Relaxed crystal structures

TiSiTe3 (P-1), relaxed in r2SCAN:
{"group": "P-1", "cell": {"a": 6.846, "b": 6.855, "c": 8.288, "alpha": 65.81, "beta": 89.97, "gamma": 60.82}, "sites": [["Ti", "2i", 0.1537, 0.1555, 0.4995], ["Si", "2i", 0.4445, 0.6071, 0.3439], ["Te", "2i", 0.0642, 0.6595, 0.2579], ["Te", "2i", 0.2366, 0.68, 0.7537], ["Te", "2i", 0.4228, 0.014, 0.2589]]}

MgTiTe2 (P-3m1), relaxed in r2SCAN:
{"group": "P-3m1", "cell": {"a": 4.183, "c": 6.697}, "sites": [["Ti", "1a", 0, 0, 0], ["Mg", "1b", 0, 0, 0.5], ["Te", "2d", "1/3", "2/3", 0.2461]]}

MgTiTe2 (P-3m1), relaxed in PBEsol:
{"group": "P-3m1", "cell": {"a": 4.09, "c": 6.567}, "sites": [["Ti", "1a", 0, 0, 0], ["Mg", "1b", 0, 0, 0.5], ["Te", "2d", "1/3", "2/3", 0.2404]]}

YTi2Te4 (C2/m), relaxed in r2SCAN:
{"group": "C2/m", "cell": {"a": 15.434, "b": 4.059, "c": 7.075, "beta": 115.11}, "sites": [["Y", "2a", 0, 0, 0], ["Ti", "4i", 0.2533, 0, 0.2994], ["Te", "4i", 0.1214, 0, 0.4703], ["Te", "4i", 0.3539, 0, 0.0157]]}

LiTiTe2 (P-3m1), relaxed in r2SCAN:
{"group": "P-3m1", "cell": {"a": 4.002, "c": 6.896}, "sites": [["Ti", "1a", 0, 0, 0], ["Li", "1b", 0, 0, 0.5], ["Te", "2d", "1/3", "2/3", 0.2376]]}
